Relaxed surfaces of LiCuIn4 (I422)

Miller indices refer to the conventional cell with roughly a = 6.7 Å, c = 5.5 Å. A slab's termination, or an adsorbate's site, needn't be the most stable one. Unless it was free, the lattice is the bulk crystal's, which may come from another functional.

A (110) slab (2 Cu, 8 In and 2 Li atoms), relaxed in RPBE with the first 5 atoms held:
12
Lattice="5.6179 0 0 -2.723 4.9139 0 0 0 22.4178" pbc="T T F"
In 1.428 0.814 10.407
In 1.467 4.1 10.407
In -1.361 2.457 12.01
Li 0 0 12.828
Cu 1.447 2.457 12.828
In 2.809 0 7.453
Li 1.447 2.457 7.699
Cu 0 0 8.171
In -1.361 2.457 8.625
In 2.809 0 13.733
In 0.054 1.701 15.291
In 2.841 3.213 15.291

A (110) slab (2 Cu, 8 In and 2 Li atoms), relaxed in RPBE with the first 6 atoms held:
12
Lattice="5.6179 0 0 -2.723 4.9139 0 0 0 22.4178" pbc="T T F"
In 2.809 0 6.203
Li 1.447 2.457 6.449
Cu 0 0 6.921
In -1.361 2.457 7.375
In 1.428 0.814 9.157
In 1.467 4.1 9.157
In -1.361 2.457 10.709
Cu 1.447 2.457 11.441
Li 0 0 11.58
In 2.809 0 12.467
In 0.061 1.729 13.984
In 2.834 3.185 13.984

A (110) slab with O added as an adsorbate (2 Cu, 8 In, 2 Li and 1 O atoms), relaxed in RPBE with the first 6 atoms held:
13
Lattice="5.6179 0 0 -2.723 4.9139 0 0 0 22.4178" pbc="T T F"
In 0.054 1.701 5.876
In 2.841 3.213 5.876
In 2.809 0 7.435
Li 0 0 8.34
Cu 1.447 2.457 8.34
In -1.361 2.457 9.157
In 1.572 1.033 10.645
In 1.323 4.131 10.71
Cu -1.759 3.609 11.741
In -0.663 1.385 13.021
Li 2.271 2.591 13.839
In -0.251 4.541 14.017
O 0.545 2.586 14.317

A (110) slab (2 Cu, 8 In and 2 Li atoms), relaxed in RPBE with the first 6 atoms held:
12
Lattice="5.6179 0 0 -2.723 4.9139 0 0 0 22.4178" pbc="T T F"
In 2.809 0 6.203
Li 1.447 2.457 6.449
Cu 0 0 6.921
In -1.361 2.457 7.375
In 1.428 0.814 9.157
In 1.467 4.1 9.157
In -1.347 2.445 10.591
Cu 1.463 2.444 11.437
Li -2.701 4.9 11.525
In 0.109 4.9 12.319
In 0.085 1.686 13.962
In 2.831 3.215 13.972

A (110) slab with CO added as an adsorbate (1 C, 2 Cu, 8 In, 2 Li and 1 O atoms), relaxed in RPBE with the first 6 atoms held:
14
Lattice="5.6179 0 0 -2.723 4.9139 0 0 0 22.4178" pbc="T T F"
In 0.054 1.701 5.876
In 2.841 3.213 5.876
In 2.809 0 7.435
Li 0 0 8.34
Cu 1.447 2.457 8.34
In -1.361 2.457 9.157
In 1.461 0.848 10.643
In 1.434 4.066 10.643
In -1.361 2.457 12.375
Cu 0 0 12.846
In 2.809 0 13.557
Li 1.447 2.457 13.615
C 1.447 2.457 15.747
O 1.447 2.457 16.893

A (110) slab with CO added as an adsorbate (1 C, 2 Cu, 8 In, 2 Li and 1 O atoms), relaxed in RPBE with the first 6 atoms held:
14
Lattice="5.6179 0 0 -2.723 4.9139 0 0 0 22.4178" pbc="T T F"
In 0.054 1.701 5.876
In 2.841 3.213 5.876
In 2.809 0 7.435
Li 0 0 8.34
Cu 1.447 2.457 8.34
In -1.361 2.457 9.157
In 1.409 0.816 10.678
In 1.499 4.094 10.673
In 4.257 2.455 12.291
Cu 0 0.004 13.085
Li 1.455 2.458 13.335
In 0.089 4.906 13.476
C 0.006 0.016 14.962
O 0.008 0.024 16.123
